Relaxed crystal structures

LiSiF5 (C2/c), relaxed in r2SCAN+rVV10:
{"group": "C2/c", "cell": {"a": 6.35, "b": 8.409, "c": 6.765, "beta": 111.24}, "sites": [["Li", "4e", 0, 0.325, 0.25], ["Si", "4a", 0, 0, 0], ["F", "4e", 0, 0.9322, 0.25], ["F", "8f", 0.0983, 0.1755, 0.1012], ["F", "8f", 0.2371, 0.435, 0.4384]]}

LiSiF5 (P-1), relaxed in r2SCAN+rVV10:
{"group": "P-1", "cell": {"a": 5.014, "b": 4.849, "c": 6.947, "alpha": 109.02, "beta": 113.4, "gamma": 74.96}, "sites": [["Li", "2i", 0.5247, 0.4868, 0.2303], ["Si", "1a", 0, 0, 0], ["Si", "1b", 0, 0, 0.5], ["F", "2i", 0.0791, 0.9492, 0.2599], ["F", "2i", 0.2683, 0.7224, 0.9688], ["F", "2i", 0.2199, 0.6862, 0.533], ["F", "2i", 0.7646, 0.7631, 0.8914], ["F", "2i", 0.2836, 0.1783, 0.6432]]}
